Relaxed structures from a DFT study of Si(nPr)Cl3 adsorbed on Si(100)-(2×1), with one H on each dimer atom

They can include metastable forms and reference structures, such as a clean host or a free molecule. Learned potentials proposed many of the starting structures, and made any amorphous part.

A slab (C3Cl3H31Si57), relaxed in r2SCAN+rVV10 with the first 32 atoms held:
94
Lattice="10.8715 0 0 0 10.8715 0 0 0 31" pbc="T T F"
H 0.806 0.806 5.006
H 6.239 0.804 5
H 1.912 1.912 5.006
H 7.35 1.914 5
H 3.524 3.524 5.006
H 8.957 3.522 5
H 4.63 4.63 5.006
H 10.068 4.632 5
H 0.804 6.239 5
H 6.242 6.242 5.006
H 7.348 7.348 5.006
H 1.914 7.35 5
H 3.522 8.957 5
H 8.959 8.959 5.006
H 4.632 10.068 5
H 10.066 10.066 5.006
Si 0 0 5.928
Si 5.436 0 5.928
Si 2.718 2.718 5.928
Si 8.154 2.718 5.928
Si 0 5.436 5.928
Si 5.436 5.436 5.928
Si 2.718 8.154 5.928
Si 8.154 8.154 5.928
Si 4.077 1.359 7.287
Si 9.513 1.359 7.287
Si 1.359 4.077 7.287
Si 6.795 4.077 7.287
Si 4.077 6.795 7.287
Si 9.513 6.795 7.287
Si 1.359 9.513 7.287
Si 6.795 9.513 7.287
Si 8.131 0.025 8.642
Si 5.459 2.695 8.644
Si 10.848 2.742 8.643
Si 8.178 5.413 8.645
Si 2.696 5.459 8.643
Si 0.024 8.13 8.644
Si 5.413 8.176 8.644
Si 2.741 10.849 8.645
Si 1.359 1.361 9.918
Si 4.077 4.077 9.918
Si 6.795 6.795 9.919
Si 9.513 9.514 9.914
Si 6.797 1.36 10.083
Si 9.514 4.077 10.086
Si 1.36 6.793 10.084
Si 4.077 9.511 10.084
Si 2.715 2.721 11.234
Si 5.437 5.434 11.235
Si 8.154 8.159 11.23
Si 0.001 10.87 11.232
Si 5.438 0.001 11.481
Si 8.156 2.718 11.486
Si 0.004 5.435 11.488
Si 2.719 8.15 11.485
Si 9.591 1.28 12.724
Si 4.003 1.437 12.717
Si 1.439 4.002 12.736
Si 6.719 4.151 12.729
Si 4.154 6.716 12.727
Si 9.439 6.877 12.718
Si 6.872 9.44 12.725
Si 1.283 9.586 12.724
Si 2.22 0.5 13.938
Si 0.516 2.198 13.94
Si 4.93 3.218 13.946
Si 7.644 5.955 13.927
Si 5.94 7.652 13.943
Si 10.363 8.664 13.944
Si 8.66 10.367 13.947
Si 3.234 4.926 13.954
H 2.597 0.126 15.334
H 0.144 2.552 15.34
H 5.301 2.816 15.331
H 2.866 5.31 15.349
H 8.031 5.602 15.32
H 5.57 8.023 15.341
H 10.738 8.288 15.339
H 8.285 10.747 15.341
H 10.714 5.291 15.715
H 8.82 3.649 16.276
C 0.066 5.327 16.786
H 0.791 4.537 16.996
H 0.541 6.286 16.996
C 9.008 3.786 17.349
H 8.965 5.948 17.384
H 9.673 2.968 17.648
Cl 6.008 4.9 17.597
C 9.67 5.143 17.611
Cl 6.673 1.659 17.805
Si 7.397 3.526 18.209
H 9.905 5.231 18.675
Cl 7.608 3.712 20.23

A slab (C3Cl3H31Si57), relaxed in r2SCAN+rVV10 with the first 32 atoms held:
94
Lattice="10.8715 0 0 0 10.8715 0 0 0 31" pbc="T T F"
H 0.806 0.806 5.006
H 6.239 0.804 5
H 1.912 1.912 5.006
H 7.35 1.914 5
H 3.524 3.524 5.006
H 8.957 3.522 5
H 4.63 4.63 5.006
H 10.068 4.632 5
H 0.804 6.239 5
H 6.242 6.242 5.006
H 7.348 7.348 5.006
H 1.914 7.35 5
H 3.522 8.957 5
H 8.959 8.959 5.006
H 4.632 10.068 5
H 10.066 10.066 5.006
Si 0 0 5.928
Si 5.436 0 5.928
Si 2.718 2.718 5.928
Si 8.154 2.718 5.928
Si 0 5.436 5.928
Si 5.436 5.436 5.928
Si 2.718 8.154 5.928
Si 8.154 8.154 5.928
Si 4.077 1.359 7.287
Si 9.513 1.359 7.287
Si 1.359 4.077 7.287
Si 6.795 4.077 7.287
Si 4.077 6.795 7.287
Si 9.513 6.795 7.287
Si 1.359 9.513 7.287
Si 6.795 9.513 7.287
Si 8.129 0.024 8.644
Si 5.459 2.694 8.644
Si 10.85 2.741 8.644
Si 8.177 5.414 8.643
Si 2.695 5.458 8.644
Si 0.022 8.131 8.644
Si 5.413 8.179 8.644
Si 2.743 10.849 8.643
Si 1.364 1.36 9.917
Si 4.077 4.075 9.919
Si 6.795 6.797 9.917
Si 9.51 9.512 9.917
Si 6.792 1.357 10.086
Si 9.512 4.077 10.082
Si 1.36 6.796 10.083
Si 4.079 9.517 10.086
Si 0.002 0 11.226
Si 2.722 2.715 11.241
Si 5.436 5.437 11.229
Si 8.15 8.156 11.236
Si 5.435 0.002 11.496
Si 8.152 2.718 11.481
Si 0 5.436 11.482
Si 2.72 8.156 11.482
Si 9.589 1.283 12.714
Si 4.002 1.437 12.745
Si 1.434 4.003 12.724
Si 6.718 4.155 12.721
Si 4.156 6.722 12.72
Si 9.438 6.872 12.722
Si 6.869 9.435 12.737
Si 1.283 9.59 12.719
Si 2.2 0.507 13.946
Si 0.502 2.212 13.937
Si 4.926 3.242 13.948
Si 3.22 4.939 13.939
Si 7.649 5.942 13.938
Si 5.944 7.638 13.95
Si 10.37 8.659 13.94
Si 8.672 10.363 13.931
H 2.544 0.125 15.346
H 0.125 2.583 15.334
H 2.844 5.319 15.334
H 8.024 5.565 15.333
H 5.563 7.984 15.349
H 10.745 8.287 15.336
H 8.322 10.752 15.322
H 5.306 2.904 15.351
H 7.687 2.235 16.302
Cl 5.391 0.022 16.368
H 9.469 3.907 16.804
H 9.026 1.471 17.134
C 8.215 2.194 17.261
C 8.794 3.564 17.59
H 8.001 4.308 17.697
Cl 7.904 9.45 17.972
Si 6.492 0.051 18.091
C 7.257 1.71 18.355
H 6.429 2.418 18.477
H 9.354 3.537 18.527
H 7.771 1.671 19.323
Cl 5.24 10.473 19.639

A slab (C3Cl3H31Si57), relaxed in r2SCAN+rVV10 with the first 32 atoms held:
94
Lattice="10.8715 0 0 0 10.8715 0 0 0 31" pbc="T T F"
H 0.806 0.806 5.006
H 6.239 0.804 5
H 1.912 1.912 5.006
H 7.35 1.914 5
H 3.524 3.524 5.006
H 8.957 3.522 5
H 4.63 4.63 5.006
H 10.068 4.632 5
H 0.804 6.239 5
H 6.242 6.242 5.006
H 7.348 7.348 5.006
H 1.914 7.35 5
H 3.522 8.957 5
H 8.959 8.959 5.006
H 4.632 10.068 5
H 10.066 10.066 5.006
Si 0 0 5.928
Si 5.436 0 5.928
Si 2.718 2.718 5.928
Si 8.154 2.718 5.928
Si 0 5.436 5.928
Si 5.436 5.436 5.928
Si 2.718 8.154 5.928
Si 8.154 8.154 5.928
Si 4.077 1.359 7.287
Si 9.513 1.359 7.287
Si 1.359 4.077 7.287
Si 6.795 4.077 7.287
Si 4.077 6.795 7.287
Si 9.513 6.795 7.287
Si 1.359 9.513 7.287
Si 6.795 9.513 7.287
Si 8.132 0.024 8.644
Si 5.459 2.695 8.645
Si 10.849 2.74 8.642
Si 8.177 5.412 8.644
Si 2.696 5.46 8.643
Si 0.024 8.13 8.644
Si 5.412 8.177 8.642
Si 2.743 10.847 8.644
Si 1.36 1.359 9.915
Si 4.078 4.079 9.918
Si 6.791 6.793 9.915
Si 9.514 9.513 9.918
Si 6.796 1.359 10.086
Si 9.512 4.073 10.083
Si 1.361 6.795 10.085
Si 4.079 9.512 10.085
Si 0.004 0 11.232
Si 2.718 2.719 11.23
Si 5.436 5.437 11.238
Si 8.147 8.154 11.226
Si 8.155 2.717 11.488
Si 0.001 5.432 11.48
Si 2.723 8.152 11.487
Si 5.439 10.87 11.487
Si 9.591 1.278 12.726
Si 4.002 1.438 12.72
Si 1.435 3.999 12.725
Si 6.72 4.154 12.73
Si 4.156 6.719 12.735
Si 9.429 6.866 12.707
Si 6.874 9.433 12.73
Si 1.288 9.588 12.725
Si 2.215 0.512 13.94
Si 0.506 2.21 13.946
Si 4.929 3.224 13.945
Si 3.224 4.926 13.946
Si 7.651 5.944 13.949
Si 10.364 8.647 13.92
Si 8.667 10.36 13.948
Si 5.947 7.647 13.955
H 2.606 0.15 15.335
H 0.131 2.583 15.343
H 5.303 2.841 15.339
H 2.838 5.294 15.34
H 8.041 5.566 15.339
H 5.572 8.027 15.349
H 10.75 8.214 15.291
H 8.291 10.745 15.338
H 2.521 8.418 15.884
H 0.583 9.942 16.646
C 2.704 8.229 16.946
H 3.207 7.264 17.031
H 0.725 7.478 17.339
H 3.391 8.999 17.304
Cl 8.625 8.367 17.581
C 1.4 8.244 17.734
C 0.714 9.613 17.685
H 1.336 10.376 18.168
Cl 9.132 0.685 18.314
Si 9.919 9.68 18.475
H 1.591 7.975 18.777
Cl 10.029 9.192 20.454
